Relaxed structures: Y4SnTe4

The amount of Cd in Y4SnTe4 was varied, by putting it in place of one Y atom (next to 1 Sn and 5 Te) in cells of 54, 27 and 18 atoms. In each cell the atoms and the lattice relaxed.

Y4SnTe4 (C2/m), relaxed in HSE06:
{"group": "C2/m", "cell": {"a": 14.603, "b": 4.37, "c": 10.743, "beta": 120.12}, "sites": [["Sn", "2a", 0, 0, 0], ["Te", "4i", 0.1042, 0.5, 0.4012], ["Te", "4i", 0.1979, 0, 0.8007], ["Y", "4i", 0.0938, 0.5, 0.8993], ["Y", "4i", 0.1981, 0, 0.2994]]}

Y4SnTe4 (C2/m), relaxed in HSEsol:
{"group": "C2/m", "cell": {"a": 14.422, "b": 4.318, "c": 10.607, "beta": 119.99}, "sites": [["Sn", "2a", 0, 0, 0], ["Te", "4i", 0.1024, 0.5, 0.4029], ["Te", "4i", 0.1974, 0, 0.7988], ["Y", "4i", 0.0948, 0.5, 0.8992], ["Y", "4i", 0.1977, 0, 0.3005]]}

Cd substituting for Y (next to 1 Sn and 5 Te) in Y4SnTe4 (C2/m), 4.17% Cd, relaxed in r2SCAN:
54
Lattice="1.9127 6.5361 9.3193 -1.9127 6.5361 -9.3193 -14.6959 0 0.0412" pbc="T T T"
Y -11.169 6.536 -8.331
Te -5.91 6.536 -7.503
Y -15.305 6.536 -6.492
Te -2.538 4.361 -5.59
Te -9.848 6.536 -5.562
Te -2.538 8.712 -5.59
Te -6.672 4.365 -3.696
Te -14.021 6.536 -3.7
Te -6.672 8.708 -3.696
Y -8.598 2.158 -2.786
Y -1.265 4.361 -2.801
Y -8.613 6.536 -2.754
Y -1.265 8.712 -2.801
Y -8.598 10.914 -2.786
Te -3.33 2.17 -1.889
Te -3.334 6.536 -1.859
Te -3.33 10.902 -1.889
Te -10.676 4.357 -1.803
Te -10.676 8.715 -1.803
Y -12.737 2.185 -0.916
Y -5.35 4.338 -0.907
Y -12.728 6.536 -0.909
Y -5.35 8.734 -0.907
Y -12.737 10.888 -0.916
Sn -7.324 2.182 0.027
Sn -14.682 4.367 0.038
Sn -7.301 6.536 0.029
Sn -14.682 8.706 0.038
Sn -7.324 10.89 0.027
Y -1.949 2.186 0.943
Y -1.949 10.886 0.943
Y -9.252 4.354 0.993
Y -1.978 6.536 0.979
Y -9.252 8.718 0.993
Te -11.329 2.173 1.88
Te -3.955 4.328 1.855
Te -11.315 6.536 1.901
Te -3.955 8.744 1.855
Te -11.329 10.9 1.88
Y -6.002 2.212 2.817
Y -13.393 4.356 2.829
Cd -6.924 6.536 2.842
Y -13.393 8.716 2.829
Y -6.002 10.86 2.817
Te -0.621 6.536 3.733
Te -8.149 4.163 3.858
Te -8.149 8.909 3.858
Te -4.834 6.536 5.517
Te -12.113 4.352 5.616
Te -12.113 8.72 5.616
Y 0.654 6.536 6.517
Te -8.771 6.536 7.505
Y -3.509 6.536 8.293
Sn -12.767 6.536 9.353

Cd substituting for Y (next to 1 Sn and 5 Te) in Y4SnTe4 (C2/m), 4.17% Cd, relaxed in PBEsol:
54
Lattice="1.8717 6.4031 9.1433 -1.8717 6.4031 -9.1433 -14.4257 0 0.0496" pbc="T T T"
Y -10.993 6.403 -8.176
Te -5.802 6.403 -7.343
Y -15.034 6.403 -6.34
Te -2.56 4.272 -5.466
Te -2.56 8.534 -5.466
Te -9.725 6.403 -5.41
Te -6.477 4.278 -3.648
Te -13.683 6.403 -3.648
Te -6.477 8.528 -3.648
Y -8.428 2.117 -2.757
Y -1.216 4.273 -2.777
Y -1.216 8.533 -2.777
Y -8.428 10.689 -2.757
Y -8.412 6.403 -2.673
Te -3.27 2.123 -1.914
Te -3.272 6.403 -1.885
Te -3.27 10.683 -1.914
Te -10.473 4.27 -1.8
Te -10.473 8.536 -1.8
Y -12.465 2.14 -0.877
Y -5.205 4.244 -0.89
Y -12.45 6.403 -0.869
Y -5.205 8.562 -0.89
Y -12.465 10.667 -0.877
Sn -7.187 2.137 0.021
Sn -14.409 4.277 0.041
Sn -14.409 8.529 0.041
Sn -7.187 10.669 0.021
Sn -7.118 6.403 0.105
Y -1.949 2.146 0.907
Y -1.966 6.403 0.934
Y -1.949 10.66 0.907
Y -9.107 4.275 0.984
Y -9.107 8.531 0.984
Te -11.114 2.129 1.899
Te -3.899 4.265 1.871
Te -11.1 6.403 1.931
Te -3.899 8.541 1.871
Te -11.114 10.677 1.899
Y -5.911 2.157 2.783
Y -13.167 4.266 2.803
Y -13.167 8.54 2.803
Y -5.911 10.649 2.783
Cd -6.864 6.403 2.951
Te -0.683 6.403 3.681
Te -8.109 4.008 3.836
Te -8.109 8.798 3.836
Te -4.714 6.403 5.312
Te -11.817 4.261 5.49
Te -11.817 8.545 5.49
Y 0.666 6.403 6.363
Te -8.618 6.403 7.318
Y -3.422 6.403 8.114
Sn -12.544 6.403 9.184

Cd substituting for Y (next to 1 Sn and 5 Te) in Y4SnTe4 (C2/m), 4.17% Cd, relaxed in HSE06:
54
Lattice="1.898 6.5044 9.2984 -1.898 6.5044 -9.2984 -14.6933 0 0.0637" pbc="T T T"
Y -11.156 6.504 -8.293
Te -5.897 6.504 -7.491
Y -15.289 6.504 -6.457
Te -2.522 4.34 -5.579
Te -2.522 8.669 -5.579
Te -9.825 6.504 -5.533
Te -6.672 4.345 -3.674
Te -14.017 6.504 -3.672
Te -6.672 8.664 -3.674
Y -8.597 2.148 -2.767
Y -1.261 4.34 -2.798
Y -1.261 8.669 -2.798
Y -8.597 10.861 -2.767
Y -8.606 6.504 -2.723
Te -3.328 2.157 -1.886
Te -3.333 6.504 -1.852
Te -3.328 10.852 -1.886
Te -10.673 4.336 -1.78
Te -10.673 8.672 -1.78
Y -12.731 2.175 -0.896
Y -5.341 4.313 -0.899
Y -12.719 6.504 -0.889
Y -5.341 8.696 -0.899
Y -12.731 10.834 -0.896
Sn -7.321 2.17 0.037
Sn -7.321 10.839 0.037
Sn -14.679 4.347 0.058
Sn -7.284 6.504 0.061
Sn -14.679 8.661 0.058
Y -1.952 2.175 0.94
Y -1.952 10.834 0.94
Y -9.252 4.334 1.007
Y -1.984 6.504 0.98
Y -9.252 8.675 1.007
Te -11.326 2.162 1.89
Te -3.953 4.304 1.853
Te -11.31 6.504 1.914
Te -3.953 8.704 1.853
Te -11.326 10.847 1.89
Y -6.001 2.202 2.82
Y -13.391 4.334 2.842
Y -13.391 8.675 2.842
Y -6.001 10.807 2.82
Cd -6.953 6.504 2.892
Te -0.618 6.504 3.724
Te -8.166 4.117 3.87
Te -8.166 8.892 3.87
Te -4.855 6.504 5.504
Te -12.122 4.33 5.622
Te -12.122 8.679 5.622
Y 0.646 6.504 6.5
Te -8.784 6.504 7.508
Y -3.52 6.504 8.274
Sn -12.778 6.504 9.353

Cd substituting for Y (next to 1 Sn and 5 Te) in Y4SnTe4 (C2/m), 4.17% Cd, relaxed in HSEsol:
54
Lattice="1.885 6.4354 9.1846 -1.885 6.4354 -9.1846 -14.5061 0 0.0454" pbc="T T T"
Y -11.035 6.435 -8.203
Te -5.84 6.435 -7.399
Y -15.112 6.435 -6.387
Te -2.533 4.294 -5.498
Te -9.74 6.435 -5.453
Te -2.533 8.577 -5.498
Te -6.556 4.299 -3.653
Te -13.807 6.435 -3.659
Te -6.556 8.572 -3.653
Y -8.484 2.127 -2.758
Y -1.236 4.294 -2.774
Y -1.236 8.577 -2.774
Y -8.484 10.744 -2.758
Y -8.479 6.435 -2.689
Te -3.288 2.135 -1.888
Te -3.291 6.435 -1.855
Te -3.288 10.736 -1.888
Te -10.535 4.291 -1.787
Te -10.535 8.579 -1.787
Y -12.558 2.152 -0.897
Y -5.262 4.268 -0.895
Y -12.547 6.435 -0.89
Y -5.262 8.603 -0.895
Y -12.558 10.719 -0.897
Sn -7.229 2.146 0.022
Sn -14.492 4.3 0.039
Sn -14.492 8.571 0.039
Sn -7.229 10.725 0.022
Sn -7.179 6.435 0.08
Y -1.938 2.152 0.924
Y -1.938 10.719 0.924
Y -9.14 4.292 0.987
Y -1.964 6.435 0.959
Y -9.14 8.579 0.987
Te -3.908 4.269 1.849
Te -3.908 8.602 1.849
Te -11.18 2.14 1.873
Te -11.165 6.435 1.899
Te -11.18 10.731 1.873
Y -5.936 2.177 2.784
Y -13.229 4.288 2.799
Y -13.229 8.583 2.799
Y -5.936 10.694 2.784
Cd -6.849 6.435 2.898
Te -0.641 6.435 3.692
Te -8.099 4.067 3.829
Te -8.099 8.804 3.829
Te -4.768 6.435 5.372
Te -11.925 4.283 5.521
Te -11.925 8.588 5.521
Y 0.659 6.435 6.41
Te -8.661 6.435 7.383
Y -3.459 6.435 8.149
Sn -12.606 6.435 9.221

Cd substituting for Y (next to 1 Sn and 5 Te) in Y4SnTe4 (C2/m), 8.33% Cd, relaxed in r2SCAN:
27
Lattice="-7.3747 -6.5006 0.0375 -7.3747 6.5006 0.0375 5.4767 0 -9.3709" pbc="T T T"
Sn -1.859 -2.165 -9.328
Sn -9.211 0 -9.294
Sn -1.859 2.165 -9.328
Y -3.842 -4.318 -8.352
Y -3.842 4.318 -8.352
Y -3.867 0 -8.328
Te -5.871 -2.18 -7.479
Te 1.483 0 -7.53
Te -5.871 2.18 -7.479
Y -0.538 -2.207 -6.535
Cd -8.837 0 -6.49
Y -0.538 2.207 -6.535
Te -2.469 0 -5.598
Te -2.683 -4.146 -5.494
Te -2.683 4.146 -5.494
Te -6.726 0 -3.783
Te -6.665 -4.337 -3.694
Te -6.665 4.337 -3.694
Y -8.598 -2.142 -2.783
Y -1.237 0 -2.799
Y -8.598 2.142 -2.783
Te -3.305 -2.157 -1.854
Te -3.305 2.157 -1.854
Te -10.692 0 -1.804
Y -5.396 0 -1.016
Y -5.332 -4.308 -0.916
Y -5.332 4.308 -0.916

Cd substituting for Y (next to 1 Sn and 5 Te) in Y4SnTe4 (C2/m), 8.33% Cd, relaxed in PBEsol:
27
Lattice="-7.237 -6.3751 0.0505 -7.237 6.3751 0.0505 5.3919 0 -9.1832" pbc="T T T"
Sn -8.971 0 -8.996
Y -3.771 -4.242 -8.181
Y -3.791 0 -8.175
Y -3.771 4.242 -8.181
Te -5.748 -2.116 -7.262
Te 1.467 0 -7.348
Te -5.748 2.116 -7.262
Y -0.534 -2.159 -6.387
Y -0.534 2.159 -6.387
Cd -8.716 0 -6.156
Te -2.464 0 -5.441
Te -2.741 -3.991 -5.335
Te -2.741 3.991 -5.335
Te -6.559 0 -3.808
Te -6.46 -4.252 -3.633
Te -6.46 4.252 -3.633
Y -8.42 -2.103 -2.748
Y -1.156 0 -2.712
Y -8.42 2.103 -2.748
Te -3.238 -2.108 -1.864
Te -3.238 2.108 -1.864
Te -10.492 0 -1.816
Y -5.269 0 -1.004
Y -5.188 -4.219 -0.884
Y -5.188 4.219 -0.884
Sn -7.195 -2.126 0.037
Sn -7.195 2.126 0.037

Cd substituting for Y (next to 1 Sn and 5 Te) in Y4SnTe4 (C2/m), 8.33% Cd, relaxed in HSE06:
27
Lattice="-7.3867 -6.4573 0.0557 -7.3867 6.4573 0.0557 5.5087 0 -9.3659" pbc="T T T"
Sn -1.837 -2.152 -9.309
Sn -1.837 2.152 -9.309
Sn -9.187 0 -9.231
Y -3.833 -4.291 -8.331
Y -3.855 0 -8.301
Y -3.833 4.291 -8.331
Te -5.853 -2.166 -7.456
Te 1.504 0 -7.527
Te -5.853 2.166 -7.456
Y -0.517 -2.198 -6.523
Y -0.517 2.198 -6.523
Cd -8.862 0 -6.409
Te -2.439 0 -5.584
Te -2.688 -4.091 -5.473
Te -2.688 4.091 -5.473
Te -6.74 0 -3.769
Te -6.671 -4.31 -3.667
Te -6.671 4.31 -3.667
Y -8.609 -2.128 -2.76
Y -1.23 0 -2.781
Y -8.609 2.128 -2.76
Te -3.308 -2.14 -1.849
Te -10.705 0 -1.778
Te -3.308 2.14 -1.849
Y -5.397 0 -1.009
Y -5.327 -4.277 -0.905
Y -5.327 4.277 -0.905

Cd substituting for Y (next to 1 Sn and 5 Te) in Y4SnTe4 (C2/m), 8.33% Cd, relaxed in HSEsol:
27
Lattice="-7.2925 -6.3875 0.0497 -7.2925 6.3875 0.0497 5.4318 0 -9.2293" pbc="T T T"
Sn -9.059 0 -9.067
Y -3.795 -4.249 -8.214
Y -3.818 0 -8.19
Y -3.795 4.249 -8.214
Te 1.47 0 -7.413
Te -5.789 -2.135 -7.328
Te -5.789 2.135 -7.328
Y -0.53 -2.171 -6.425
Y -0.53 2.171 -6.425
Cd -8.73 0 -6.253
Te -2.446 0 -5.481
Te -2.706 -4.036 -5.382
Te -2.706 4.036 -5.382
Te -6.641 0 -3.79
Te -6.552 -4.262 -3.638
Te -6.552 4.262 -3.638
Y -8.496 -2.107 -2.747
Y -1.189 0 -2.728
Y -8.496 2.107 -2.747
Te -3.265 -2.115 -1.846
Te -10.569 0 -1.786
Te -3.265 2.115 -1.846
Y -5.325 0 -1.018
Y -5.248 -4.231 -0.894
Y -5.248 4.231 -0.894
Sn -7.254 -2.128 0.042
Sn -7.254 2.128 0.042

Cd substituting for Y (next to 1 Sn and 5 Te) in Y4SnTe4 (C2/m), 12.5% Cd, relaxed in r2SCAN:
18
Lattice="-7.3748 2.1687 0.0453 -0.002 8.6681 0.0043 -1.8884 -2.171 -9.3356" pbc="T T T"
Sn -9.181 0.007 -9.281
Sn -9.206 4.314 -9.284
Y -3.859 -0.004 -8.31
Y -3.84 4.324 -8.349
Te -5.859 2.178 -7.48
Te -5.857 6.475 -7.504
Y -7.864 4.331 -6.493
Cd -1.441 6.513 -6.519
Te -2.643 0.194 -5.485
Te -2.628 4.142 -5.512
Te -6.63 4.328 -3.688
Te -6.693 8.68 -3.748
Y -1.196 -0.017 -2.812
Y -1.19 4.354 -2.832
Te -3.283 6.495 -1.882
Te -3.276 2.172 -1.823
Y -5.334 8.653 -0.992
Y -5.294 4.346 -0.922

Cd substituting for Y (next to 1 Sn and 5 Te) in Y4SnTe4 (C2/m), 12.5% Cd, relaxed in PBEsol:
18
Lattice="-7.2305 2.1294 0.0631 0.0003 8.5186 0.0105 -1.8302 -2.1409 -9.1109" pbc="T T T"
Sn -8.923 -0.015 -8.969
Y -3.761 4.253 -8.167
Y -3.751 -0.025 -8.118
Te -5.74 6.378 -7.283
Te -5.714 2.114 -7.239
Y -7.708 4.239 -6.317
Cd -1.437 6.388 -6.184
Te -2.671 0.242 -5.293
Te -2.677 3.991 -5.346
Te -6.523 8.539 -3.757
Te -6.421 4.251 -3.612
Y -1.145 4.278 -2.805
Y -1.131 -0.004 -2.72
Te -3.218 6.383 -1.904
Te -3.203 2.138 -1.822
Y -5.197 8.498 -0.982
Y -5.152 4.277 -0.874
Sn -7.172 6.382 0.049

Cd substituting for Y (next to 1 Sn and 5 Te) in Y4SnTe4 (C2/m), 12.5% Cd, relaxed in HSE06:
18
Lattice="-7.3866 2.154 0.0692 -0.0022 8.6087 0.0067 -1.8617 -2.1587 -9.3205" pbc="T T T"
Sn -9.152 0.006 -9.224
Y -3.845 -0.007 -8.286
Y -3.825 4.291 -8.332
Te -5.838 2.161 -7.46
Te -5.838 6.425 -7.487
Y -7.852 4.297 -6.464
Cd -1.448 6.469 -6.47
Te -2.636 0.215 -5.464
Te -2.62 4.089 -5.498
Te -6.633 4.296 -3.661
Te -6.701 8.626 -3.722
Y -1.19 -0.014 -2.799
Y -1.182 4.322 -2.832
Te -3.281 6.451 -1.877
Te -3.273 2.158 -1.809
Y -5.328 8.59 -0.98
Y -5.284 4.319 -0.91
Sn -7.327 6.437 0.071

Cd substituting for Y (next to 1 Sn and 5 Te) in Y4SnTe4 (C2/m), 12.5% Cd, relaxed in HSEsol:
18
Lattice="-7.2873 2.1302 0.0632 -0.0003 8.5199 0.0085 -1.8442 -2.139 -9.1688" pbc="T T T"
Sn -9.016 -0.005 -9.044
Y -3.794 -0.016 -8.151
Y -3.787 4.25 -8.203
Te -5.782 6.367 -7.353
Te -5.765 2.128 -7.311
Y -7.769 4.246 -6.358
Cd -1.4 6.395 -6.289
Te -2.644 4.033 -5.395
Te -2.645 0.212 -5.35
Te -6.597 8.538 -3.739
Te -6.509 4.251 -3.624
Y -1.163 4.278 -2.809
Y -1.157 -0.009 -2.744
Te -3.24 6.385 -1.88
Te -3.228 2.136 -1.804
Y -5.252 8.501 -0.987
Y -5.205 4.274 -0.891
Sn -7.231 6.376 0.055
